Relaxed surfaces of BaP6Th5 (P-3m1)

Miller indices refer to the conventional cell with roughly a = 4.2 Å, c = 20.7 Å. A slab's termination, or an adsorbate's site, needn't be the most stable one. Unless it was free, the lattice is the bulk crystal's, which may come from another functional.

A (01-14) slab (4 Ba, 24 P and 20 Th atoms), relaxed in r2SCAN:
48
Lattice="4.2013 0 0 0 25.5116 0 0 0 25.2427" pbc="T T F"
P 2.101 2.575 7.865
Ba 0 25.472 7.879
P 2.101 18.889 8.126
P 2.101 22.922 8.131
Th 0 4.475 8.172
P 2.101 6.619 8.155
P 2.101 10.715 8.196
P 2.101 14.791 8.158
Th 0 20.962 8.294
Th 0 8.679 8.43
Th 0 12.755 8.404
Th 0 16.838 8.367
P 0 4.563 10.96
Ba 2.101 2.061 11.059
Th 2.101 18.932 11.138
P 0 21.029 11.078
Th 2.101 23.14 11.086
P 0 25.134 11.11
Th 2.101 6.579 11.181
P 0 8.625 11.239
Th 2.101 10.688 11.223
P 0 12.759 11.193
Th 2.101 14.833 11.188
P 0 16.887 11.156
P 2.101 18.98 14.05
Th 0 21.05 14.02
P 2.101 23.114 14.003
P 2.101 6.605 14.133
Th 0 12.807 14.104
P 2.101 14.851 14.087
Th 0 16.905 14.054
Th 0 25.159 14.062
Ba 0 4.166 14.184
Th 0 8.598 14.157
P 2.101 10.71 14.165
P 2.101 1.664 14.282
Th 2.101 18.984 16.839
Th 2.101 23.059 16.812
Th 2.101 10.777 16.949
Th 2.101 14.9 16.875
P 0 21.023 17.047
Th 2.101 1.752 17.07
P 0 8.817 17.112
P 0 12.85 17.117
P 0 16.948 17.085
P 0 25.119 17.088
P 0 3.652 17.378
Ba 2.101 6.267 17.363

A (01-14) slab with Ba2 beyond the crystal's formula (10 Ba, 48 P and 40 Th atoms), relaxed in r2SCAN:
98
Lattice="4.2013 0 0 0 51.0232 0 0 0 30.7415" pbc="T T F"
Ba 0 48.411 8.212
Ba 2.101 2.021 10.646
P 0 4.634 10.624
Ba 2.101 27.548 10.62
P 0 30.168 10.601
P 0 50.491 10.786
Th 2.101 6.536 10.936
P 0 8.683 10.917
P 0 16.86 10.91
P 0 20.96 10.871
P 0 24.996 10.871
Th 2.101 32.07 10.907
P 0 34.217 10.886
P 0 38.322 10.86
P 0 42.415 10.886
P 0 46.511 10.885
P 0 12.781 10.952
Th 2.101 23.035 11.037
Th 2.101 18.909 11.117
Th 2.101 36.282 11.126
Th 2.101 40.37 11.106
Th 2.101 44.466 11.104
Th 2.101 10.744 11.19
Th 2.101 14.821 11.159
Th 2.101 48.541 11.223
P 2.101 6.623 13.725
P 2.101 32.163 13.693
Ba 0 4.115 13.821
P 2.101 23.106 13.822
Th 0 25.22 13.827
P 2.101 27.215 13.847
Ba 0 29.657 13.796
P 2.101 1.673 13.876
Th 0 8.643 13.941
P 2.101 14.83 13.948
Th 0 16.906 13.939
P 2.101 18.962 13.904
Th 0 21.008 13.883
Th 0 34.183 13.914
P 2.101 36.226 13.94
Th 0 38.298 13.874
P 2.101 40.367 13.905
Th 0 42.429 13.917
P 2.101 44.478 13.909
Th 0 46.536 13.912
Th 0 50.693 13.871
P 2.101 10.691 13.999
Th 0 12.757 13.98
P 2.101 48.619 13.99
P 0 25.199 16.742
Th 2.101 1.707 16.827
P 0 16.928 16.837
Th 2.101 18.984 16.803
P 0 21.06 16.794
Th 2.101 23.133 16.761
Th 2.101 27.247 16.8
P 0 38.294 16.751
Th 2.101 40.377 16.829
P 0 42.435 16.832
Th 2.101 44.484 16.825
P 0 46.546 16.837
P 0 50.687 16.801
Ba 2.101 6.233 16.946
P 0 8.675 16.894
Th 2.101 10.67 16.915
P 0 12.783 16.92
Th 2.101 14.882 16.858
Ba 2.101 31.775 16.92
P 0 34.217 16.865
Th 2.101 36.219 16.871
Th 2.101 48.615 16.868
P 0 3.727 17.049
P 0 29.266 17.017
Th 0 38.372 19.518
Th 0 16.981 19.625
Th 0 21.068 19.583
Th 0 25.146 19.551
Th 0 42.447 19.637
Th 0 46.543 19.636
Th 0 50.631 19.615
Th 0 12.855 19.704
Th 0 3.819 19.834
P 2.101 19.03 19.831
P 2.101 23.108 19.789
P 2.101 27.207 19.824
Th 0 29.354 19.805
P 2.101 1.673 19.855
P 2.101 10.894 19.871
P 2.101 14.929 19.87
P 2.101 40.402 19.856
P 2.101 44.498 19.855
P 2.101 48.591 19.882
P 2.101 36.422 19.955
P 2.101 5.722 20.141
Ba 0 8.341 20.122
P 2.101 31.255 20.117
Ba 0 33.868 20.095
Ba 2.101 38.502 22.53

A (01-14) slab with Ba2 beyond the crystal's formula (6 Ba, 24 P and 20 Th atoms), relaxed in r2SCAN:
50
Lattice="4.2013 0 0 0 25.5116 0 0 0 30.7415" pbc="T T F"
Ba 0 22.895 8.207
Ba 2.101 2.02 10.637
P 0 4.641 10.61
P 0 24.979 10.78
Th 2.101 6.544 10.921
P 0 8.692 10.897
P 0 12.8 10.867
P 0 16.895 10.888
P 0 20.995 10.881
Th 2.101 10.759 11.136
Th 2.101 14.85 11.111
Th 2.101 18.948 11.104
Th 2.101 23.028 11.216
P 2.101 6.637 13.706
Ba 0 4.124 13.809
P 2.101 1.68 13.865
Th 0 8.66 13.925
P 2.101 10.705 13.949
Th 0 12.779 13.881
P 2.101 14.85 13.909
Th 0 16.915 13.919
P 2.101 18.966 13.908
Th 0 21.025 13.909
Th 0 25.187 13.862
P 2.101 23.11 13.983
Th 2.101 1.718 16.816
P 0 12.779 16.759
Th 2.101 14.865 16.833
P 0 16.924 16.833
Th 2.101 18.975 16.822
P 0 21.04 16.832
P 0 25.185 16.793
Ba 2.101 6.254 16.933
P 0 8.698 16.876
Th 2.101 10.703 16.879
Th 2.101 23.11 16.86
P 0 3.741 17.035
Th 0 12.862 19.525
Th 0 16.941 19.637
Th 0 21.04 19.631
Th 0 25.131 19.606
P 2.101 1.686 19.844
Th 0 3.834 19.821
P 2.101 14.895 19.861
P 2.101 18.994 19.853
P 2.101 23.089 19.875
P 2.101 10.911 19.961
P 2.101 5.737 20.131
Ba 0 8.358 20.104
Ba 2.101 12.994 22.535
